Relaxed surfaces of LaTa3N6 (P21/m)

Miller indices refer to the conventional cell with roughly a = 8.8 Å, b = 3.2 Å, c = 9.0 Å, beta = 107.9°. A slab's termination, or an adsorbate's site, needn't be the most stable one. Unless it was free, the lattice is the bulk crystal's, which may come from another functional.

A (001) slab (8 La, 48 N and 24 Ta atoms), relaxed in r2SCAN with the first 40 atoms held:
80
Lattice="6.38 0 0 0 8.6663 0 0 0 32.9205" pbc="T T F"
N 2.392 2.842 12.299
N 5.582 2.842 12.299
N 0.797 6.487 12.67
N 3.987 6.487 12.67
La 2.392 8.509 12.962
La 5.582 8.509 12.962
N 2.392 4.752 13.83
N 5.582 4.752 13.83
N 0.797 1.496 14.34
N 3.987 1.496 14.34
Ta 2.392 2.845 14.689
Ta 5.582 2.845 14.689
Ta 0.797 5.821 14.733
Ta 3.987 5.821 14.733
N 2.392 7.171 15.082
N 5.582 7.171 15.082
N 0.797 3.914 15.592
N 3.987 3.914 15.592
La 0.797 0.157 16.46
La 3.987 0.157 16.46
N 2.392 2.18 16.751
N 5.582 2.18 16.751
N 0.797 5.824 17.123
N 3.987 5.824 17.123
Ta 0.797 3.419 17.557
Ta 3.987 3.419 17.557
Ta 2.392 6.138 18.283
Ta 5.582 6.138 18.283
N 2.392 8.185 18.265
N 5.582 8.185 18.265
N 2.392 4.092 18.768
N 5.582 4.092 18.768
N 0.797 1.896 19.294
N 3.987 1.896 19.294
N 0.797 6.469 19.797
N 3.987 6.469 19.797
Ta 0.797 8.516 19.779
Ta 3.987 8.516 19.779
Ta 2.392 2.569 20.505
Ta 5.582 2.569 20.505
La 3.987 3.315 8.052
N 2.468 5.29 8.208
N 5.507 5.29 8.208
N 0.797 8.087 8.561
N 3.987 8.19 8.566
Ta 0.797 6.005 9.042
Ta 3.987 6.222 9.143
Ta 2.36 0.079 9.642
Ta 5.615 0.079 9.642
N 2.416 2.167 9.556
N 5.559 2.167 9.556
N 2.386 6.864 10.453
N 5.589 6.864 10.453
N 3.987 4.588 10.634
N 0.797 4.627 10.653
Ta 0.797 2.528 10.805
N 0.797 0.536 11.123
N 3.987 0.507 11.19
Ta 3.987 2.506 11.214
Ta 2.391 5.271 11.865
Ta 5.584 5.271 11.865
N 2.379 0.057 21.038
N 5.596 0.057 21.038
N 0.797 3.78 21.344
N 3.987 3.866 21.431
La 2.405 5.863 21.641
La 5.57 5.863 21.641
N 2.457 2.047 22.408
N 5.518 2.047 22.408
N 3.987 7.459 23.044
Ta 2.463 0.211 23.214
Ta 5.512 0.211 23.214
N 0.797 7.198 23.245
Ta 0.797 2.922 23.253
Ta 3.987 3.132 23.404
N 2.298 4.204 24.012
N 5.677 4.204 24.012
N 0.797 1.037 24.148
N 3.987 1.19 24.217
La 0.797 5.732 24.965

A (10-3) slab (8 La, 48 N and 24 Ta atoms), relaxed in r2SCAN with the first 32 atoms held:
80
Lattice="3.19 0 0 0 24.8693 0 0 0 27.2063" pbc="T T F"
N 0.797 15.469 11.46
Ta 2.392 14.082 11.602
N 0.797 19.496 11.748
Ta 0.797 23.739 11.809
La 0.797 7.861 12.017
Ta 0.797 4.422 12.122
Ta 2.392 20.938 12.073
La 2.392 17.498 12.178
Ta 2.392 1.62 12.386
N 2.392 5.864 12.447
Ta 0.797 11.277 12.594
N 2.392 9.89 12.735
N 0.797 21.989 12.975
N 2.392 12.593 13.069
N 2.392 24.576 13.114
N 0.797 2.317 13.365
N 2.392 14.916 13.842
N 0.797 4.64 14.137
N 0.797 17.526 14.092
N 2.392 20.113 14.231
N 0.797 7.343 14.471
Ta 2.392 5.956 14.612
N 0.797 11.369 14.759
Ta 0.797 15.613 14.82
La 0.797 24.604 15.028
Ta 2.392 12.811 15.084
Ta 0.797 21.164 15.133
La 2.392 9.372 15.189
Ta 2.392 18.363 15.397
N 2.392 22.606 15.458
Ta 0.797 3.151 15.605
N 2.392 1.763 15.746
N 2.392 5.768 8.046
N 0.797 8.685 8.006
N 0.797 20.938 8.162
N 2.392 11.531 8.289
N 0.797 23.619 8.536
N 0.797 2.869 8.729
Ta 0.797 6.779 8.795
Ta 2.392 22.19 8.775
Ta 2.392 9.483 8.961
La 2.392 0.724 9.052
La 0.797 15.795 9.078
Ta 2.392 4.102 9.234
Ta 0.797 12.158 9.273
N 2.392 14.093 9.384
N 2.392 18.034 9.468
Ta 0.797 19.472 9.581
N 2.392 7.757 10.047
N 2.392 20.69 10.117
N 0.797 5.251 10.191
N 0.797 10.393 10.224
N 2.392 22.966 10.864
N 0.797 0.755 11.043
N 2.392 3.313 11.25
N 0.797 12.798 11.178
N 2.392 4.435 16.029
N 0.797 13.92 15.957
N 2.392 16.477 16.163
N 0.797 19.137 16.342
N 2.392 6.84 16.982
N 2.392 11.982 17.015
N 0.797 21.413 17.089
N 0.797 9.476 17.159
Ta 2.392 22.63 17.625
N 0.797 24.068 17.739
N 0.797 3.14 17.822
Ta 2.392 5.074 17.933
Ta 0.797 13.131 17.972
La 2.392 1.438 18.128
Ta 0.797 7.75 18.245
La 0.797 16.509 18.154
Ta 2.392 10.454 18.411
Ta 0.797 19.912 18.432
N 2.392 14.364 18.477
N 2.392 18.483 18.67
N 0.797 5.702 18.918
N 2.392 21.164 19.045
N 2.392 8.548 19.2
N 0.797 11.465 19.161

A (001) slab (4 La, 24 N and 12 Ta atoms), relaxed in r2SCAN with the first 19 atoms held:
40
Lattice="3.19 0 0 0 8.6663 0 0 0 32.0521" pbc="T T F"
N 2.392 2.842 12.299
N 0.797 6.487 12.67
La 2.392 8.509 12.962
N 2.392 4.752 13.83
N 0.797 1.496 14.34
Ta 2.392 2.845 14.689
Ta 0.797 5.821 14.733
N 2.392 7.171 15.082
N 0.797 3.914 15.592
La 0.797 0.157 16.46
N 2.392 2.18 16.751
N 0.797 5.824 17.123
Ta 0.797 3.419 17.557
Ta 2.392 6.138 18.283
N 2.392 8.185 18.265
N 2.392 4.092 18.768
N 0.797 1.896 19.294
N 0.797 6.469 19.797
Ta 0.797 8.516 19.779
La 0.797 3.34 7.932
N 2.392 5.18 8.184
N 0.797 8.171 8.517
Ta 0.797 6.187 9.156
N 2.392 2.235 9.462
Ta 2.392 0.141 9.609
N 2.392 6.889 10.389
N 0.797 4.607 10.615
N 0.797 0.563 11.073
Ta 0.797 2.557 11.128
Ta 2.392 5.293 11.92
Ta 2.392 2.673 20.433
N 2.392 0.104 20.926
N 0.797 3.88 21.284
La 2.392 5.963 21.873
N 2.392 2.052 22.287
N 0.797 7.61 22.965
Ta 2.392 0.348 23.251
Ta 0.797 3.148 23.313
N 2.392 4.232 23.757
N 0.797 1.27 24.222

A (113) slab (12 La, 72 N and 36 Ta atoms), relaxed in r2SCAN:
120
Lattice="9.2347 0 0 0.792 13.1448 0 0 0 27.2929" pbc="T T F"
N 4.196 4.091 7.519
La 3.788 6.311 7.531
N 8.134 10.916 7.52
N 4.668 0.931 7.713
Ta 5.408 2.672 7.921
Ta 7.458 9.113 7.989
N 1.166 5.156 8.113
N 7.393 2.713 8.202
N 5.789 7.777 8.237
N 8.849 8.028 8.43
Ta 8.744 4.083 8.629
N 2.567 7.544 9.157
Ta 8.431 11.679 9.232
N 8.757 0.321 9.336
Ta 0.823 6.718 9.275
N 1.148 10.851 9.441
Ta 4.247 0.555 9.519
La 2.753 3.706 9.505
N 7.953 5.55 9.473
La 4.359 9.552 9.457
N 2.336 1.256 9.624
N 6.994 10.014 9.622
Ta 2.114 12.654 9.615
N 4.097 11.849 9.734
N 5.059 2.523 9.83
Ta 6.246 6.607 9.895
Ta 7.395 1.655 10.094
N 4.678 5.528 10.079
N 7.049 13.112 10.114
N 9.334 3.216 10.196
N 1.08 5.759 11.104
N 5.81 8.067 11.209
Ta 1.111 10.281 11.313
N 7.009 3.217 11.44
N 9.255 8.633 11.425
La 3.245 7.235 11.516
Ta 7.381 9.69 11.521
N 8.559 11.314 11.526
Ta 8.602 4.751 11.602
N 2.063 12.418 11.554
Ta 5.264 4.207 11.741
N 6.814 5.719 11.735
N 3.053 9.708 11.687
La 1.366 1.804 11.838
N 4.18 0.347 11.859
Ta 4.051 11.834 11.922
N 7.933 0.931 12.119
N 3.394 3.273 12.204
N 5.913 10.962 12.159
Ta 7.006 12.794 12.222
N 9.183 3.487 13.115
N 4.633 5.796 13.123
Ta 6.321 7.15 13.055
Ta 7.378 2.409 13.433
N 8.507 6.279 13.409
Ta 9.336 8.079 13.403
N 7.397 8.933 13.439
N 5.658 3.494 13.626
La 2.192 5.09 13.586
N 0.99 10.115 13.599
N 5.781 1.018 13.667
N 2.006 7.542 13.694
La 0.804 12.567 13.706
Ta 4.06 2.103 13.86
N 4.833 8.724 13.854
Ta 2.895 9.577 13.89
N 3.724 11.378 13.884
N 2.255 1.025 14.178
Ta 5.909 10.507 14.238
N 7.597 11.861 14.17
N 8.045 1.239 15.089
Ta 5.225 4.863 15.071
N 6.318 6.695 15.134
N 3.506 3.581 15.174
N 7.258 4.165 15.433
Ta 8.18 5.823 15.371
La 0.838 2.708 15.455
Ta 6.175 0.305 15.552
N 9.177 7.949 15.606
N 5.417 11.938 15.558
N 0.932 5.239 15.739
Ta 3.629 12.906 15.691
N 3.672 6.342 15.767
Ta 4.849 7.967 15.772
La 8.986 10.422 15.777
N 4.43 1.295 15.853
N 2.975 9.024 15.868
Ta 1.885 7.376 15.98
N 6.421 9.59 16.083
N 1.916 11.898 16.189
N 2.105 1.296 17.097
Ta 4.043 2.857 17.199
N 5.182 4.545 17.179
N 7.553 12.129 17.214
Ta 5.985 11.05 17.397
N 6.38 1.989 17.463
N 8.134 5.808 17.559
N 9.103 3.256 17.669
Ta 0.881 5.003 17.677
N 5.236 7.643 17.671
La 8.685 0.806 17.788
Ta 7.192 3.957 17.774
La 7.872 8.105 17.836
N 4.278 12.107 17.82
N 1.848 6.806 17.852
N 2.682 4.191 17.957
Ta 2.173 10.938 18.018
Ta 3.8 5.978 18.061
N 9.663 10.113 18.136
Ta 2.694 0.429 18.664
N 3.382 9.629 18.863
N 4.045 1.799 19.091
N 6.442 9.88 19.055
N 1.829 12.501 19.179
Ta 4.773 8.544 19.304
Ta 6.03 1.84 19.372
N 6.77 3.581 19.58
N 7.243 0.421 19.774
N 4.096 6.741 19.773
La 8.443 11.346 19.762
